Relaxed surfaces of CsTeTaO6 (Imma)

Miller indices refer to the conventional cell with roughly a = 7.4 Å, b = 7.2 Å, c = 10.3 Å. A slab's termination, or an adsorbate's site, needn't be the most stable one. Unless it was free, the lattice is the bulk crystal's, which may come from another functional.

A (013) slab (8 Cs, 48 O, 8 Ta and 8 Te atoms), relaxed in r2SCAN with the first 29 atoms held:
72
Lattice="7.3602 0 0 -3.6801 12.0252 0 0 0 28.0912" pbc="T T F"
O -2.315 8.931 11.78
O 2.315 8.931 11.78
O 0 3.023 12.506
O 2.315 4.578 12.505
O 5.045 4.578 12.505
Cs 0 10.929 12.739
O 3.68 6.812 12.967
Ta 1.84 2.743 13.094
Ta 5.52 2.743 13.094
Te 3.68 8.756 13.094
O 3.68 10.7 13.221
Cs 0 6.583 13.449
O 1.365 0.908 13.683
O 5.995 0.908 13.683
O 3.68 2.464 13.682
O -2.315 8.581 14.408
O 2.315 8.581 14.408
Te 0 0 14.649
O 1.365 3.445 14.889
O 5.995 3.445 14.889
O 0 9.561 15.615
O -2.315 11.117 15.614
O 2.315 11.117 15.614
Cs 3.68 5.442 15.848
O 0 1.325 16.076
Te 0 3.269 16.203
Ta -1.84 9.282 16.203
Ta 1.84 9.282 16.203
O 0 5.213 16.33
O -0.71 7.389 8.533
O 0.71 7.389 8.533
Te 0 11.064 8.611
O 2.266 2.045 8.76
O 5.094 2.045 8.76
Cs 0 4.271 9.179
O -1.467 10.05 9.19
O 1.467 10.05 9.19
O 3.68 8.376 9.382
Te 3.68 2.168 9.921
Ta -1.813 8.188 9.993
Ta 1.813 8.188 9.993
O 3.68 0.107 10.142
O 3.68 4.152 10.091
Cs 0 0.283 10.19
O 2.274 6.392 10.612
O 5.086 6.392 10.612
O 0 8.266 10.783
O 2.365 2.039 11.396
O 4.996 2.039 11.396
Te 3.68 5.446 11.497
Cs 3.68 1.106 16.296
O 3.68 9.018 16.836
O -1.317 7.555 16.965
O 1.317 7.555 16.965
O 1.382 3.08 17.54
O 5.979 3.08 17.54
Te 0 6.436 17.849
O -1.45 10.146 18.104
O 1.45 10.146 18.104
O -1.428 5.633 18.736
O 1.428 5.633 18.736
Cs 0 0.072 19.072
Te 0 9.719 19.181
Ta 1.793 3.548 19.358
Ta 5.567 3.548 19.358
O 0 7.86 19.387
O 3.68 4.197 19.527
Cs 3.68 7.369 19.474
O 2.085 1.91 19.912
O 5.276 1.91 19.912
O 0 3.746 20.096
O 0 10.502 20.777

A (001) slab (16 Cs, 96 O, 16 Ta and 16 Te atoms), relaxed in r2SCAN with the first 48 atoms held:
144
Lattice="14.4802 0 0 0 14.7203 0 0 0 26.1737" pbc="T T F"
O 5.43 0 11.38
O 12.67 0 11.38
O 5.43 7.36 11.38
O 12.67 7.36 11.38
Te 0 0 12.1
Te 3.62 0 12.1
Te 7.24 0 12.1
Te 10.86 0 12.1
Te 0 7.36 12.1
Te 3.62 7.36 12.1
Te 7.24 7.36 12.1
Te 10.86 7.36 12.1
O 1.81 0 12.82
O 9.05 0 12.82
O 1.81 7.36 12.82
O 9.05 7.36 12.82
O 4.026 1.365 13.362
O 6.834 1.365 13.362
O 11.266 1.365 13.362
O 14.074 1.365 13.362
Cs 1.81 3.68 13.354
Cs 9.05 3.68 13.354
O 4.026 5.995 13.362
O 6.834 5.995 13.362
O 11.266 5.995 13.362
O 14.074 5.995 13.362
O 4.026 8.725 13.362
O 6.834 8.725 13.362
O 11.266 8.725 13.362
O 14.074 8.725 13.362
Cs 1.81 11.04 13.354
Cs 9.05 11.04 13.354
O 4.026 13.356 13.362
O 6.834 13.356 13.362
O 11.266 13.356 13.362
O 14.074 13.356 13.362
O 5.43 3.68 14.031
O 12.67 3.68 14.031
O 5.43 11.04 14.031
O 12.67 11.04 14.031
Ta 5.43 1.84 14.682
Ta 12.67 1.84 14.682
Ta 5.43 5.52 14.682
Ta 12.67 5.52 14.682
Ta 5.43 9.2 14.682
Ta 12.67 9.2 14.682
Ta 5.43 12.88 14.682
Ta 12.67 12.88 14.682
O 13.64 11.456 7.439
O 13.635 10.247 7.506
O 11.638 10.294 7.541
O 11.69 11.505 7.472
Cs 5.474 7.457 7.689
Cs 5.246 14.611 7.768
O 9.995 2.345 7.863
O 3.085 1.851 7.963
O 2.368 6.599 8.038
O 7.61 5.472 8.1
O 7.656 9.447 8.24
O 7.512 12.639 8.248
Cs 12.781 0.17 8.287
O 0.25 2.191 8.311
O 10.434 4.639 8.318
Cs 12.494 7.025 8.289
O 3.27 9.407 8.278
O 3.312 12.517 8.32
O 0.07 5.01 8.466
O 10.814 3.314 8.589
O 1.416 7.46 8.714
O 9.127 0.072 8.84
O 9.392 7.434 8.827
O 1.488 14.489 8.792
Ta 1.762 1.778 9.23
Ta 8.865 5.567 9.342
Ta 1.483 5.413 9.447
Ta 8.773 12.954 9.438
Ta 2.053 9.227 9.541
Ta 8.892 9.189 9.501
Ta 2.045 12.861 9.538
Ta 9.199 1.869 9.635
O 1.333 11.01 9.621
O 9.462 11.102 9.588
O 2.115 3.674 9.86
Cs 5.465 10.99 9.922
O 8.616 3.639 9.952
O 3.208 1.205 10.743
O 3.159 6.206 10.718
O 7.678 1.294 10.772
Cs 5.271 3.743 10.775
O 7.613 6.066 10.802
O 0.422 8.625 10.772
O 10.427 13.463 10.795
O 0.429 1.371 10.871
O 10.548 1.535 10.878
Cs 12.809 3.719 10.891
O 10.425 5.988 10.867
O 7.64 8.823 10.895
O 10.456 8.782 10.892
O 7.614 13.246 10.916
O 0.403 13.309 10.893
O 0.402 5.875 10.979
O 3.229 8.942 10.989
Cs 12.663 11.023 10.951
O 3.253 13.187 10.966
O 5.444 0.005 15.285
O 12.656 0 15.285
O 5.426 7.355 15.288
O 12.679 7.362 15.29
Cs 1.808 0 15.755
Cs 1.807 7.367 15.761
Cs 9.058 7.357 15.76
Cs 9.051 14.709 15.791
O 4.029 2.245 16.04
O 14.07 2.244 16.044
O 6.862 2.256 16.021
O 11.239 2.255 16.025
O 4 5.1 16.025
O 6.836 5.112 16.041
O 14.1 5.1 16.032
O 4.01 9.614 16.036
O 6.844 9.604 16.042
O 11.261 9.611 16.042
O 14.094 9.62 16.034
O 4.024 12.479 16.044
O 6.854 12.47 16.035
O 11.248 12.466 16.035
O 14.078 12.474 16.041
O 11.268 5.113 16.051
O 1.81 3.627 16.241
O 9.051 3.72 16.238
O 9.051 11.028 16.238
O 1.813 11.067 16.24
Te 0.031 3.675 17.196
Te 3.588 3.676 17.193
Te 7.274 3.68 17.192
Te 10.828 3.679 17.196
Te 0.032 11.045 17.198
Te 3.59 11.044 17.193
Te 7.274 11.038 17.191
Te 10.83 11.039 17.199
O 5.431 3.675 17.921
O 12.669 3.67 17.929
O 5.432 11.042 17.928
O 12.671 11.044 17.93

A (001) slab (16 Cs, 96 O, 16 Ta and 16 Te atoms), relaxed in r2SCAN with the first 48 atoms held:
144
Lattice="14.4802 0 0 0 14.7203 0 0 0 26.1737" pbc="T T F"
O 5.43 0 11.38
O 12.67 0 11.38
O 5.43 7.36 11.38
O 12.67 7.36 11.38
Te 0 0 12.1
Te 3.62 0 12.1
Te 7.24 0 12.1
Te 10.86 0 12.1
Te 0 7.36 12.1
Te 3.62 7.36 12.1
Te 7.24 7.36 12.1
Te 10.86 7.36 12.1
O 1.81 0 12.82
O 9.05 0 12.82
O 1.81 7.36 12.82
O 9.05 7.36 12.82
O 4.026 1.365 13.362
O 6.834 1.365 13.362
O 11.266 1.365 13.362
O 14.074 1.365 13.362
Cs 1.81 3.68 13.354
Cs 9.05 3.68 13.354
O 4.026 5.995 13.362
O 6.834 5.995 13.362
O 11.266 5.995 13.362
O 14.074 5.995 13.362
O 4.026 8.725 13.362
O 6.834 8.725 13.362
O 11.266 8.725 13.362
O 14.074 8.725 13.362
Cs 1.81 11.04 13.354
Cs 9.05 11.04 13.354
O 4.026 13.356 13.362
O 6.834 13.356 13.362
O 11.266 13.356 13.362
O 14.074 13.356 13.362
O 5.43 3.68 14.031
O 12.67 3.68 14.031
O 5.43 11.04 14.031
O 12.67 11.04 14.031
Ta 5.43 1.84 14.682
Ta 12.67 1.84 14.682
Ta 5.43 5.52 14.682
Ta 12.67 5.52 14.682
Ta 5.43 9.2 14.682
Ta 12.67 9.2 14.682
Ta 5.43 12.88 14.682
Ta 12.67 12.88 14.682
O 13.584 11.523 7.481
O 11.619 11.564 7.487
Cs 5.157 14.535 7.541
O 11.577 10.349 7.575
O 13.578 10.311 7.57
Cs 5.452 7.479 7.691
O 3.125 1.85 7.997
O 2.347 6.599 8.029
O 10.323 2.453 8.052
O 10.391 4.808 8.061
O 0.28 2.172 8.25
O 7.534 5.423 8.161
O 7.526 12.71 8.213
Cs 12.847 0.115 8.275
O 11.082 3.668 8.264
Cs 12.53 7.165 8.317
O 3.27 9.41 8.279
O 7.604 9.504 8.278
O 3.309 12.492 8.327
O 0.026 5.035 8.475
O 1.405 7.469 8.713
O 9.19 0.12 8.759
O 9.353 7.459 8.787
O 1.495 14.481 8.786
Ta 1.757 1.773 9.217
Ta 8.85 5.623 9.322
Ta 1.456 5.417 9.434
Ta 8.791 12.975 9.406
Ta 2.055 9.229 9.544
Ta 8.869 9.202 9.486
Ta 2.044 12.858 9.542
O 1.33 11.007 9.629
O 9.435 11.137 9.585
Ta 9.207 1.834 9.652
O 2.086 3.678 9.847
O 8.838 3.662 9.892
Cs 5.464 11.021 9.958
Cs 5.195 3.745 10.734
O 3.156 6.21 10.715
O 3.206 1.211 10.753
O 7.691 1.32 10.78
O 7.622 6.06 10.799
O 0.418 8.625 10.771
O 10.417 13.499 10.77
O 0.421 1.365 10.86
O 10.524 1.553 10.91
Cs 12.816 3.71 10.893
O 10.422 5.992 10.851
O 7.634 8.814 10.892
O 10.444 8.78 10.89
Cs 12.674 11.02 10.946
O 0.402 13.304 10.898
O 7.63 13.283 10.884
O 0.401 5.874 10.986
O 3.231 8.944 10.992
O 3.254 13.187 10.969
O 5.448 0.005 15.284
O 12.651 0 15.283
O 5.427 7.355 15.287
O 12.68 7.361 15.29
Cs 1.806 7.365 15.76
Cs 9.059 7.36 15.763
Cs 1.809 14.718 15.753
Cs 9.05 14.713 15.8
O 4.03 2.244 16.039
O 14.07 2.242 16.042
O 6.863 2.256 16.02
O 11.238 2.255 16.023
O 4.001 5.1 16.024
O 6.838 5.112 16.039
O 11.266 5.114 16.049
O 14.099 5.098 16.031
O 4.007 9.616 16.033
O 6.842 9.604 16.042
O 11.263 9.61 16.043
O 14.097 9.621 16.031
O 4.027 12.48 16.044
O 6.858 12.469 16.03
O 11.244 12.466 16.031
O 14.075 12.476 16.041
O 1.81 3.627 16.24
O 9.051 3.716 16.233
O 9.052 11.019 16.235
O 1.813 11.079 16.24
Te 0.031 3.673 17.196
Te 3.588 3.675 17.192
Te 7.276 3.681 17.19
Te 10.827 3.68 17.195
Te 0.033 11.046 17.196
Te 3.59 11.045 17.193
Te 7.275 11.038 17.191
Te 10.829 11.04 17.197
O 5.433 3.675 17.918
O 12.669 3.669 17.927
O 5.433 11.044 17.925
O 12.67 11.046 17.928
